Relaxed structures: P4/nmm TaMoN(001) on P63mc CdS(11-20)

5 cells of TaMoN(001) on 1 of CdS(11-20), with [2-10] along [0001]; the film is strained by +4.6% and −1.6% in the plane and −0.7% along its normal. The learned potential PET-MAD placed the film on the substrate, for up to three pairs of terminations. DFT then relaxed up to 6 Å on each side of the interface, with the rest of the substrate held and the rest of the film rigid, and the same atoms of each slab alone.

The interface (18 Cd, 20 Mo, 20 N, 18 S and 20 Ta atoms), relaxed in r2SCAN+rVV10:
96
Lattice="6.7608 0 0 0 7.1867 0 0 0 46.08" pbc="T T F"
S 0.743 2.268 6.781
S 4.123 4.918 6.785
Cd 3.047 2.802 7.4
Cd 6.428 4.382 7.4
Cd 6.753 1.165 8.903
Cd 3.371 6.02 8.906
S 4.187 1.238 9.003
S 0.806 5.948 9.003
S 0.809 2.373 11.024
S 4.19 4.813 11.026
Cd 3.357 2.417 11.096
Cd 6.738 4.767 11.096
Cd 0.003 1.198 13.122
S 4.223 1.198 13.122
S 0.842 5.989 13.122
Cd 3.383 5.989 13.122
S 0.842 2.396 15.196
Cd 3.383 2.396 15.196
Cd 0.003 4.791 15.196
S 4.223 4.791 15.196
Cd 0.003 1.198 17.271
S 4.223 1.198 17.271
S 0.842 5.989 17.271
Cd 3.383 5.989 17.271
Cd 3.325 2.342 19.339
S 4.145 4.738 19.349
Cd 6.667 4.756 19.258
S 0.788 2.403 19.363
S 0.764 6.129 21.179
S 4.161 1.065 21.398
Cd 3.241 5.883 21.436
Cd 6.685 1.293 21.496
Cd 3.093 2.428 23.149
Cd 6.651 5.232 23.339
S 0.665 2.707 23.45
S 4.063 4.664 23.466
N 3.087 2.144 25.771
N 0.36 0.74 25.896
N 5.768 3.619 25.919
N 1.731 5.079 25.875
N 4.424 6.543 25.887
Ta 1 2.871 26.064
Ta 3.776 4.426 26.064
Ta 6.493 5.83 26.117
Ta 2.381 0.015 26.18
Ta 5.101 1.448 26.187
Mo 0.375 0.757 28.038
Mo 3.071 2.198 27.966
Mo 5.774 3.625 28.024
Mo 1.727 5.047 28.02
Mo 4.423 6.499 28.027
Mo 2.4 0.032 29.479
Mo 5.097 1.477 29.479
Mo 1.052 2.907 29.478
Mo 3.747 4.335 29.478
Mo 6.451 5.772 29.486
Ta 0.368 0.75 31.318
Ta 3.072 2.188 31.318
Ta 5.776 3.625 31.318
Ta 1.72 5.062 31.318
Ta 4.424 6.5 31.318
N 2.395 0.031 31.652
N 5.1 1.468 31.652
N 1.043 2.905 31.652
N 3.747 4.343 31.652
N 6.452 5.78 31.652
N 0.367 0.75 33.552
N 3.071 2.187 33.552
N 5.776 3.624 33.552
N 1.719 5.062 33.552
N 4.423 6.499 33.552
Ta 2.395 0.03 33.887
Ta 5.1 1.468 33.887
Ta 1.043 2.905 33.887
Ta 3.747 4.342 33.887
Ta 6.452 5.78 33.887
Mo 0.362 0.743 35.716
Mo 3.066 2.181 35.716
Mo 5.77 3.618 35.716
Mo 1.714 5.055 35.716
Mo 4.418 6.493 35.716
Mo 2.392 0.026 37.185
Mo 5.096 1.463 37.185
Mo 1.04 2.901 37.185
Mo 3.744 4.338 37.185
Mo 6.448 5.775 37.185
Ta 0.367 0.746 38.993
Ta 3.071 2.184 38.993
Ta 5.776 3.621 38.993
Ta 1.719 5.058 38.993
Ta 4.423 6.496 38.993
N 2.394 0.026 39.359
N 5.098 1.463 39.359
N 1.042 2.9 39.359
N 3.746 4.338 39.359
N 6.45 5.775 39.359

The slab of P63mc CdS(11-20) alone (18 Cd and 18 S atoms), relaxed in r2SCAN+rVV10:
36
Lattice="6.7608 0 0 0 7.1867 0 0 0 30.24" pbc="T T F"
S 0.743 2.268 6.706
S 4.123 4.918 6.71
Cd 3.047 2.802 7.325
Cd 6.428 4.382 7.324
Cd 6.753 1.165 8.828
Cd 3.371 6.02 8.831
S 4.187 1.238 8.928
S 0.806 5.948 8.927
S 0.809 2.373 10.949
Cd 3.357 2.417 11.021
S 4.19 4.813 10.951
Cd 6.738 4.767 11.021
Cd 0.003 1.198 13.046
S 4.223 1.198 13.046
S 0.842 5.989 13.046
Cd 3.383 5.989 13.046
S 0.842 2.396 15.121
Cd 3.383 2.396 15.121
Cd 0.003 4.791 15.121
S 4.223 4.791 15.121
Cd 0.003 1.198 17.196
S 4.223 1.198 17.196
S 0.842 5.989 17.196
Cd 3.383 5.989 17.196
Cd 3.36 2.417 19.223
Cd 6.74 4.767 19.222
S 0.812 2.374 19.291
S 4.192 4.812 19.29
S 4.197 1.236 21.31
S 0.815 5.95 21.311
Cd 0.001 1.165 21.419
Cd 3.38 6.018 21.416
Cd 3.064 2.804 22.91
Cd 6.442 4.381 22.913
S 0.761 2.272 23.533
S 4.137 4.916 23.534

The strained slab of P4/nmm TaMoN(001) alone (20 Mo, 20 N and 20 Ta atoms), relaxed in r2SCAN+rVV10:
60
Lattice="6.7608 0 0 0 7.1867 0 0 0 26.88" pbc="T T F"
N 0.325 0.76 6.658
N 3.03 2.197 6.658
N 5.734 3.634 6.658
N 1.678 5.071 6.658
N 4.382 6.509 6.658
Ta 2.354 0.042 7.039
Ta 5.058 1.479 7.039
Ta 1.002 2.917 7.039
Ta 3.706 4.354 7.039
Ta 6.411 5.792 7.039
Mo 0.326 0.759 8.839
Mo 3.03 2.197 8.839
Mo 5.734 3.634 8.839
Mo 1.678 5.071 8.839
Mo 4.382 6.508 8.839
Mo 2.354 0.041 10.322
Mo 5.058 1.478 10.322
Mo 1.001 2.915 10.322
Mo 3.706 4.353 10.322
Mo 6.41 5.79 10.322
Ta 0.326 0.76 12.156
Ta 3.03 2.197 12.156
Ta 5.734 3.635 12.156
Ta 1.678 5.072 12.156
Ta 4.382 6.509 12.156
N 2.353 0.04 12.49
N 5.057 1.478 12.49
N 1.001 2.915 12.49
N 3.705 4.352 12.49
N 6.41 5.79 12.49
N 0.325 0.759 14.39
N 3.029 2.197 14.39
N 5.733 3.634 14.39
N 1.677 5.071 14.39
N 4.381 6.509 14.39
Ta 2.353 0.04 14.726
Ta 5.057 1.477 14.726
Ta 1.001 2.915 14.726
Ta 3.705 4.352 14.726
Ta 6.41 5.789 14.726
Mo 0.32 0.753 16.554
Mo 3.024 2.19 16.554
Mo 5.728 3.627 16.554
Mo 1.672 5.065 16.554
Mo 4.376 6.502 16.554
Mo 2.349 0.035 18.023
Mo 5.054 1.473 18.023
Mo 0.997 2.91 18.023
Mo 3.701 4.347 18.023
Mo 6.406 5.785 18.023
Ta 0.325 0.756 19.832
Ta 3.029 2.193 19.832
Ta 5.733 3.63 19.832
Ta 1.677 5.068 19.832
Ta 4.381 6.505 19.832
N 2.352 0.035 20.197
N 5.056 1.472 20.197
N 1 2.91 20.197
N 3.704 4.347 20.197
N 6.408 5.784 20.197
